Relaxed structures: InOBr on WTeSe

In the stack, the two sheets are strained by up to about 3% to share a cell.

The stack (Br16In16O16Se12Te12W12), relaxed in r2SCAN+rVV10:
84
Lattice="8.9728 0 0 2.7714 13.3517 0 0 0 26.8371" pbc="T T F"
Te 7.054 0.371 6.988
Te 1.304 1.483 6.99
Te 4.525 2.595 6.991
Te 7.747 3.708 6.992
Te 1.996 4.82 6.992
Te 5.218 5.932 6.992
Te 8.44 7.043 6.99
Te 2.689 8.155 6.988
Te 5.91 9.269 6.987
Te 9.131 10.384 6.985
Te 3.381 11.497 6.985
Te 6.603 12.61 6.986
W 2.081 10.014 8.849
W 0.001 0.005 8.856
W 3.225 1.115 8.858
W 6.447 2.227 8.859
W 0.696 3.34 8.86
W 3.917 4.454 8.861
W 7.139 5.567 8.862
W 1.388 6.68 8.861
W 4.61 7.792 8.858
W 7.832 8.902 8.853
W 5.303 11.131 8.85
W 8.523 12.246 8.853
Se 7.054 0.367 10.486
Se 1.306 1.48 10.486
Se 4.528 2.592 10.483
Se 7.747 3.706 10.483
Se 1.994 4.82 10.485
Se 5.216 5.934 10.488
Se 8.439 7.047 10.489
Se 2.69 8.162 10.484
Se 5.913 9.275 10.472
Se 9.133 10.384 10.463
Se 3.379 11.492 10.466
Se 6.6 12.604 10.478
Br 4.8 0.175 13.943
Br 8.506 1.841 13.939
Br 3.245 3.51 13.94
Br 6.958 5.178 13.939
Br 1.694 6.843 13.94
Br 5.403 8.508 13.949
Br 9.118 10.181 13.958
Br 3.863 11.857 13.954
In 0.31 0.171 15.894
In 4.022 1.839 15.892
In 7.733 3.507 15.89
In 2.471 5.176 15.89
In 6.182 6.843 15.893
In 9.894 8.512 15.895
In 4.632 10.182 15.897
In 8.343 11.853 15.896
O 2.166 1.004 16.558
O 5.877 2.673 16.559
O 9.588 4.342 16.559
O 4.326 6.01 16.559
O 8.037 7.679 16.559
O 2.776 9.349 16.559
O 6.487 11.018 16.559
O 10.199 12.687 16.558
O 4.797 0.17 17.21
O 8.508 1.839 17.209
O 3.246 3.508 17.21
O 6.957 5.176 17.209
O 1.696 6.846 17.209
O 5.407 8.515 17.211
O 9.118 10.184 17.214
O 3.857 11.853 17.213
In 6.652 1.005 17.873
In 1.391 2.674 17.873
In 5.102 4.343 17.873
In 8.813 6.011 17.873
In 3.552 7.68 17.873
In 7.263 9.349 17.874
In 10.974 11.018 17.874
In 5.712 12.687 17.874
Br 2.167 1.006 19.822
Br 5.878 2.675 19.822
Br 9.589 4.344 19.822
Br 4.328 6.012 19.822
Br 8.039 7.681 19.822
Br 2.778 9.35 19.822
Br 6.489 11.02 19.822
Br 10.2 12.689 19.822
